Relaxed structures from a DFT study of the reaction GaCl3(g) → GaCl2* + Cl* (dissociative adsorption; GaCl2 goes to the N rest atom and Cl to the Ga adatom) at an adatom and the nearest rest atom (bare Ga and bare N) on clean GaN(000-1)-2×2 with Ga adatoms

They can include metastable forms and reference structures, such as a clean host or a free molecule. Learned potentials proposed many of the starting structures, and made any amorphous part.

A slab (Cl3Ga52H18N51), relaxed in r2SCAN+rVV10 with the first 45 atoms held:
124
Lattice="11.0051 0 0 -5.5026 9.5307 0 0 0 27.5" pbc="T T F"
H 0.884 0.057 6
H 2.359 0.795 6
H 7.762 2.325 6
H 6.386 3.234 6
H 7.861 3.972 6
H 2.26 5.502 6
H 0.884 6.411 6
H 2.359 7.149 6
H -3.243 8.679 6
N 1.834 0 6.337
N 7.337 3.177 6.337
N 1.834 6.354 6.337
H 7.337 0 6.707
H -0.917 1.588 6.707
H 4.586 1.588 6.707
H 1.834 3.177 6.707
H -0.917 4.765 6.707
H 4.585 4.765 6.707
H -3.668 6.354 6.707
H -0.917 7.942 6.707
H 4.585 7.942 6.707
Ga 1.834 0 8.277
Ga 7.337 0 8.277
Ga -0.917 1.588 8.277
Ga 4.586 1.588 8.277
Ga 1.834 3.177 8.277
Ga 7.337 3.177 8.277
Ga -0.917 4.765 8.277
Ga 4.585 4.765 8.277
Ga -3.668 6.354 8.277
Ga 1.834 6.354 8.277
Ga -0.917 7.942 8.277
Ga 4.585 7.942 8.277
N 3.668 0 8.915
N 9.171 0 8.915
N 0.917 1.588 8.915
N 6.42 1.588 8.915
N -1.834 3.177 8.915
N 3.668 3.177 8.915
N 0.917 4.765 8.915
N 6.42 4.765 8.915
N -1.834 6.354 8.915
N 3.668 6.354 8.915
N -4.585 7.942 8.915
N 0.917 7.942 8.915
Ga 3.662 3.187 10.849
Ga 9.17 0.003 10.856
Ga 0.917 1.585 10.855
Ga 6.434 1.591 10.861
Ga 9.167 3.173 10.869
Ga 0.922 4.768 10.869
Ga 6.422 4.764 10.855
Ga -1.837 6.356 10.856
Ga 3.663 6.351 10.869
Ga -4.58 7.943 10.869
Ga 0.919 7.938 10.855
Ga -1.843 9.519 10.861
N 4.586 1.587 11.443
N 1.829 0.01 11.524
N -0.906 1.589 11.515
N 1.829 3.166 11.519
N 7.331 3.186 11.524
N -0.916 4.764 11.478
N 4.598 4.765 11.518
N 7.331 6.344 11.514
N 1.829 6.363 11.521
N -0.905 7.943 11.518
N 4.586 7.941 11.478
N 1.827 9.521 11.518
Ga 4.585 1.588 13.345
Ga -0.917 4.765 13.411
Ga 4.586 7.942 13.411
Ga 1.806 0.025 13.476
Ga -0.899 1.588 13.47
Ga 1.806 3.151 13.471
Ga 7.329 3.214 13.476
Ga 4.622 4.777 13.471
Ga 7.328 6.338 13.471
Ga 1.825 6.369 13.476
Ga -0.881 7.93 13.471
Ga 1.826 9.493 13.471
N 3.682 0.022 14.019
N 9.17 0 14.042
N 6.394 1.588 14.019
N 3.681 3.154 14.018
N 9.17 3.176 14.044
N 0.918 4.764 14.043
N -1.834 6.355 14.042
N 3.669 6.352 14.043
N -4.584 7.942 14.043
N 0.906 1.588 14.269
N 6.425 4.775 14.268
N 0.922 7.933 14.269
Ga 3.688 0.033 15.903
Ga 6.381 1.587 15.903
Ga 3.688 3.143 15.902
Ga -1.787 3.271 15.977
Ga 0.811 4.758 15.976
Ga -1.776 6.266 15.975
Ga 3.728 6.442 15.977
Ga 6.314 7.948 15.977
Ga 3.716 9.435 15.975
Ga 0.895 1.588 16.364
Ga 6.431 4.785 16.366
Ga 0.928 7.923 16.364
N -0.917 4.765 16.638
N 4.586 7.942 16.638
N 7.378 0.105 16.709
N 4.586 1.588 16.69
N 7.378 3.07 16.71
N 1.906 3.265 16.709
N 4.473 4.747 16.71
N -1.029 7.959 16.709
N -3.597 9.441 16.709
N 9.929 1.587 16.777
N 1.914 6.215 16.776
N -3.589 6.491 16.778
Ga 8.186 1.587 17.746
Ga 2.785 4.706 17.746
Ga -2.716 8.001 17.747
Ga 4.585 1.588 18.552
Cl 6.599 1.586 19.653
Cl 3.579 3.331 19.655
Cl -1.925 9.372 19.652
